Relaxed surfaces of Zn2TeSe (P-4m2)

Miller indices refer to the conventional cell with roughly a = 4.2 Å, c = 6.0 Å. A slab's termination, or an adsorbate's site, needn't be the most stable one. Unless it was free, the lattice is the bulk crystal's, which may come from another functional.

A (112) slab (7 Se, 7 Te and 14 Zn atoms), relaxed in r2SCAN+rVV10:
28
Lattice="5.8404 0 0 0 8.2414 0 0 0 26.7764" pbc="T T F"
Te 0.078 4.16 6.827
Se 0.04 8.133 7.089
Zn 4.846 1.97 7.607
Zn 4.626 6.196 7.709
Zn 1.306 4.17 9.14
Zn 1.392 8.124 9.111
Te 2.845 2.05 9.213
Se 2.828 6.124 9.289
Se 5.779 4.07 11.25
Zn 4.325 6.064 11.269
Te 5.79 8.216 11.315
Zn 4.278 2.098 11.393
Zn 1.365 3.996 13.274
Se 2.841 2.015 13.388
Te 2.842 6.135 13.388
Zn 1.365 0.034 13.502
Zn 4.278 1.931 15.384
Te 5.79 4.055 15.462
Zn 4.325 6.207 15.507
Se 5.779 8.201 15.527
Se 2.828 6.147 17.488
Te 2.845 1.979 17.563
Zn 1.306 8.101 17.636
Zn 1.392 4.147 17.666
Zn 4.626 6.075 19.067
Zn 4.846 2.059 19.17
Se 0.04 4.138 19.687
Te 0.078 8.11 19.949

A (100) slab (4 Se, 4 Te and 8 Zn atoms), relaxed in r2SCAN+rVV10 with the first 8 atoms held:
16
Lattice="4.1298 0 0 0 5.8146 0 0 0 28.7142" pbc="T T F"
Te 0 0 11.26
Zn 2.065 1.563 11.26
Se 2.065 2.907 13.325
Zn 0 4.252 13.325
Te 0 0 15.39
Zn 2.065 1.563 15.39
Se 2.065 2.907 17.454
Zn 0 4.252 17.454
Te 0 5.724 6.827
Zn 2.065 1.146 7.684
Zn 0 4.351 9.051
Se 2.065 2.962 9.241
Te 0 0.007 19.551
Zn 2.065 1.596 19.57
Zn 0 3.861 21.201
Se 2.065 2.758 21.712

A (110) slab (5 Se, 5 Te and 10 Zn atoms), relaxed in r2SCAN+rVV10:
20
Lattice="5.8146 0 0 0 5.8404 0 0 0 28.861" pbc="T T F"
Zn 4.374 1.333 8.325
Te 0.196 3.127 8.286
Se 2.721 5.67 8.61
Zn 1.529 1.548 9.978
Zn 4.297 4.314 9.979
Te 5.805 0.03 11.46
Se 2.926 2.918 11.496
Zn 1.57 4.408 12.931
Zn 4.254 1.458 12.974
Se 2.907 0.003 14.43
Te 0 2.952 14.43
Zn 1.561 1.458 15.887
Zn 4.245 4.408 15.93
Te 0.01 0.03 17.401
Se 2.889 2.918 17.365
Zn 4.285 1.548 18.883
Zn 1.518 4.314 18.882
Se 3.093 5.67 20.251
Zn 1.441 1.333 20.536
Te 5.619 3.127 20.575

A (001) slab (6 Se, 6 Te and 12 Zn atoms), relaxed in r2SCAN+rVV10 with the first 14 atoms held:
24
Lattice="5.8404 0 0 0 5.8404 0 0 0 31.7039" pbc="T T F"
Te 0 0 11.382
Te 2.92 2.92 11.382
Zn 1.46 1.46 12.945
Zn 4.38 4.38 12.945
Se 2.92 0 14.289
Se 0 2.92 14.289
Zn 4.38 1.46 15.634
Zn 1.46 4.38 15.634
Te 0 0 17.197
Te 2.92 2.92 17.197
Zn 1.46 1.46 18.759
Zn 4.38 4.38 18.759
Se 2.92 0 20.104
Se 0 2.92 20.104
Zn 4.38 4.38 8.283
Se 2.788 0.132 8.355
Se 0.132 2.788 8.355
Zn 4.38 1.46 9.776
Zn 1.46 4.38 9.776
Zn 4.38 1.46 21.49
Zn 1.46 4.38 21.49
Te 3.16 3.16 23.13
Te 5.601 5.601 23.13
Zn 1.46 1.46 23.259

A (001) slab (6 Se, 6 Te and 12 Zn atoms), relaxed in r2SCAN+rVV10:
24
Lattice="5.8404 0 0 0 5.8404 0 0 0 31.7039" pbc="T T F"
Te 0 0 6.745
Zn 1.104 1.104 8.676
Zn 4.736 4.736 8.676
Se 2.92 0 9.953
Se 0 2.92 9.953
Zn 4.353 1.487 11.33
Zn 1.487 4.353 11.33
Te 0 0 12.882
Te 2.92 2.92 12.938
Zn 1.445 1.445 14.489
Zn 4.396 4.396 14.489
Se 2.92 0 15.852
Se 0 2.92 15.852
Zn 4.365 1.476 17.215
Zn 1.476 4.365 17.215
Te 0 0 18.766
Te 2.92 2.92 18.822
Zn 1.433 1.433 20.373
Zn 4.407 4.407 20.373
Se 2.92 0 21.751
Se 0 2.92 21.751
Zn 4.025 1.816 23.028
Zn 1.816 4.025 23.028
Te 2.92 2.92 24.959

A (100) slab (6 Se, 6 Te and 12 Zn atoms), relaxed in r2SCAN+rVV10 with the first 8 atoms held:
24
Lattice="4.1298 0 0 0 5.8146 0 0 0 36.9738" pbc="T T F"
Te 0 0 15.39
Zn 2.065 1.563 15.39
Se 2.065 2.907 17.454
Zn 0 4.252 17.454
Te 0 0 19.519
Zn 2.065 1.563 19.519
Se 2.065 2.907 21.584
Zn 0 4.252 21.584
Te 0 5.717 6.77
Zn 2.065 1.122 7.658
Zn 0 4.311 8.969
Se 2.065 2.938 9.22
Te 0 5.803 11.162
Zn 2.065 1.575 11.289
Se 2.065 2.921 13.334
Zn 0 4.283 13.278
Zn 2.065 1.572 23.672
Te 0 5.81 23.671
Se 2.065 2.901 25.755
Zn 0 4.268 25.76
Te 0 0.008 27.859
Zn 2.065 1.595 27.869
Zn 0 3.855 29.501
Se 2.065 2.756 30.014

A (112) slab (10 Se, 10 Te and 20 Zn atoms), relaxed in r2SCAN+rVV10 with the first 14 atoms held:
40
Lattice="5.8404 0 0 0 8.2414 0 0 0 32.9574" pbc="T T F"
Se 2.92 2.015 13.388
Te 2.92 6.135 13.388
Zn 1.46 0.031 13.465
Zn 4.38 1.929 15.371
Te 0 4.066 15.449
Se 0 8.187 15.449
Zn 4.38 6.203 15.526
Zn 1.46 8.101 17.432
Te 2.92 1.997 17.509
Se 2.92 6.117 17.509
Zn 1.46 4.134 17.586
Zn 4.38 6.031 19.492
Se 0 4.048 19.569
Te 0 8.168 19.569
Te 0.158 4.16 6.823
Se 0.109 8.133 7.068
Zn 4.927 1.971 7.604
Zn 4.705 6.195 7.704
Zn 1.389 4.171 9.134
Zn 1.466 8.124 9.087
Te 2.923 2.049 9.206
Se 2.907 6.126 9.285
Se 0.017 4.068 11.246
Zn 4.404 6.063 11.268
Te 0.028 8.216 11.29
Zn 4.354 2.097 11.387
Zn 1.44 3.998 13.269
Zn 4.36 2.065 19.688
Zn 1.434 3.966 21.57
Zn 1.484 -0.001 21.69
Se 2.937 1.995 21.711
Te 2.949 6.088 21.667
Se 5.828 8.178 23.673
Zn 4.309 1.892 23.823
Te 0.003 4.014 23.751
Zn 4.387 6.18 23.87
Zn 1.784 8.109 25.254
Zn 2.007 4.092 25.353
Se 3.03 6.171 25.89
Te 3.078 1.902 26.134
